Relaxed structures: I4/mmm In(101) on R-3m HgIn(01-12)

11 cells of In(101) on 6 of HgIn(01-12), with [1-5-1] along [4-1-3-1]; the film is strained by +1.4% and −0.2% in the plane and −0.8% along its normal. The learned potential PET-MAD placed the film on the substrate, for up to three pairs of terminations. DFT then relaxed up to 6 Å on each side of the interface, with the rest of the substrate held and the rest of the film rigid, and the same atoms of each slab alone.

The interface (Hg30In85), relaxed in r2SCAN+rVV10:
115
Lattice="7.3399 4.8161 0 -7.3399 9.6322 0 0 0 38.4" pbc="T T F"
Hg 0.014 4.582 6.774
Hg 3.684 4.582 6.774
Hg -3.656 9.398 6.774
Hg 0.014 9.398 6.774
Hg 3.684 9.398 6.774
Hg 0.014 14.214 6.774
In 1.849 2.176 7.095
In -1.821 6.992 7.095
In 1.849 6.992 7.095
In 5.519 6.993 7.095
In -1.821 11.809 7.095
In 1.849 11.809 7.095
Hg -1.846 5.488 9.737
Hg 1.824 5.488 9.737
Hg 5.494 5.488 9.737
Hg -5.516 10.304 9.737
Hg -1.846 10.304 9.737
Hg 1.824 10.304 9.737
In -0.006 3.109 9.823
In 3.664 3.109 9.823
In -3.676 7.925 9.823
In -0.006 7.925 9.823
In 3.664 7.925 9.823
In -0.006 12.741 9.823
Hg 0 2.019 12.582
In -1.835 4.428 12.582
In 1.835 4.428 12.582
In 5.505 4.428 12.582
Hg -3.67 6.836 12.582
Hg 0 6.836 12.582
Hg 3.67 6.836 12.582
In -5.505 9.244 12.582
In -1.835 9.244 12.582
In 1.835 9.244 12.582
Hg -3.67 11.652 12.582
Hg 0 11.652 12.582
In -0.062 1.01 15.41
Hg -1.894 3.429 15.409
Hg 1.772 3.429 15.424
In -3.728 5.829 15.392
In -0.054 5.827 15.414
In 3.613 5.825 15.423
Hg -5.573 8.247 15.397
Hg -1.896 8.244 15.39
Hg 1.778 8.242 15.391
In -3.732 10.644 15.39
In -0.06 10.645 15.385
Hg -1.901 13.063 15.409
In -1.79 2.437 18.22
In 1.841 2.374 18.221
Hg -3.579 4.876 18.24
In -5.458 7.245 18.173
In -1.757 7.269 18.178
In 1.909 7.283 18.196
Hg -3.625 9.617 18.226
Hg 0.081 9.669 18.213
In -1.834 12.01 18.184
Hg 3.698 4.82 18.328
Hg 0.088 4.859 18.3
Hg -0.006 14.41 18.291
In 3.116 3.174 21.018
In -0.304 3.535 21.02
In 5.114 5.755 21.018
In 3.622 8.715 21.044
In -6.173 10.171 21.02
In 1.661 6.12 21.058
In -1.722 6.508 21.119
In 0.309 9.143 21.097
In -2.917 9.642 21.099
In -0.899 12.347 21.087
In -5.001 6.982 21.155
In -0.456 1.676 23.753
In 4.864 3.871 23.771
In 1.549 4.297 23.762
In -1.808 4.709 23.775
In 3.543 6.918 23.751
In 0.169 7.34 23.774
In -3.187 7.787 23.791
In 2.16 9.953 23.788
In -1.177 10.421 23.788
In -4.489 10.874 23.774
In 0.831 13.068 23.785
In 1.455 2.465 26.459
In -1.882 2.903 26.459
In 6.793 4.654 26.459
In 3.456 5.092 26.459
In 0.12 5.53 26.459
In -3.216 5.968 26.459
In 2.122 8.157 26.459
In -1.214 8.595 26.459
In -4.551 9.033 26.459
In 0.787 11.222 26.459
In -2.549 11.66 26.459
In 3.252 3.185 29.063
In -0.084 3.623 29.063
In 5.254 5.812 29.063
In 1.918 6.25 29.063
In -1.419 6.688 29.063
In -4.755 7.126 29.063
In 3.919 8.877 29.063
In 0.583 9.315 29.063
In -2.753 9.753 29.063
In -6.09 10.19 29.063
In -0.751 12.38 29.063
In -0.291 1.703 31.754
In 5.047 3.892 31.754
In 1.711 4.33 31.754
In -1.626 4.768 31.754
In 3.712 6.957 31.754
In 0.376 7.395 31.754
In -2.96 7.833 31.754
In -6.297 8.271 31.754
In 2.378 10.022 31.754
In -0.958 10.46 31.754
In -4.295 10.898 31.754

The strained slab of I4/mmm In(101) alone (In55), relaxed in r2SCAN+rVV10:
55
Lattice="7.3399 4.8161 0 -7.3399 9.6322 0 0 0 24" pbc="T T F"
In 3.084 3.096 6.701
In -0.251 3.541 6.702
In 5.093 5.721 6.705
In 1.756 6.162 6.703
In -1.589 6.604 6.699
In -4.927 7.036 6.704
In 3.755 8.789 6.702
In 0.42 9.222 6.699
In -2.922 9.661 6.699
In -6.256 10.1 6.699
In -0.92 12.284 6.701
In -0.49 1.674 9.368
In 4.848 3.858 9.37
In 1.512 4.299 9.37
In -1.827 4.739 9.369
In 3.515 6.925 9.369
In 0.176 7.361 9.369
In -3.165 7.801 9.369
In 2.177 9.988 9.369
In -1.158 10.423 9.367
In -4.494 10.865 9.367
In 0.839 13.057 9.369
In 1.291 2.343 11.991
In -2.045 2.78 11.991
In 6.629 4.532 11.991
In 3.293 4.97 11.991
In -0.043 5.407 11.991
In -3.38 5.845 11.991
In 1.958 8.034 11.991
In -1.378 8.472 11.991
In -4.714 8.91 11.991
In 0.624 11.099 11.991
In -2.712 11.537 11.991
In 3.089 3.062 14.595
In -0.248 3.5 14.595
In 5.091 5.689 14.595
In 1.754 6.127 14.595
In -1.582 6.565 14.595
In -4.918 7.003 14.595
In 3.756 8.754 14.595
In 0.42 9.192 14.595
In -2.917 9.63 14.595
In -6.253 10.068 14.595
In -0.915 12.257 14.595
In -0.455 1.581 17.286
In 4.883 3.77 17.286
In 1.547 4.207 17.286
In -1.789 4.645 17.286
In 3.549 6.834 17.286
In 0.213 7.272 17.286
In -3.124 7.71 17.286
In 2.214 9.899 17.286
In -1.122 10.337 17.286
In -4.458 10.775 17.286
In 0.88 12.964 17.286
